Relaxed crystal structures

CoNiAs2 (P-3m1), relaxed in PBEsol:
{"group": "P-3m1", "cell": {"a": 3.559, "c": 4.931}, "sites": [["Co", "1a", 0, 0, 0], ["Ni", "1b", 0, 0, 0.5], ["As", "2d", "1/3", "2/3", 0.2408]]}

VCo2Ni (P4/mmm), relaxed in r2SCAN:
{"group": "P4/mmm", "cell": {"a": 3.533, "c": 3.485}, "sites": [["V", "1a", 0, 0, 0], ["Ni", "1c", 0.5, 0.5, 0], ["Co", "2e", 0, 0.5, 0.5]]}
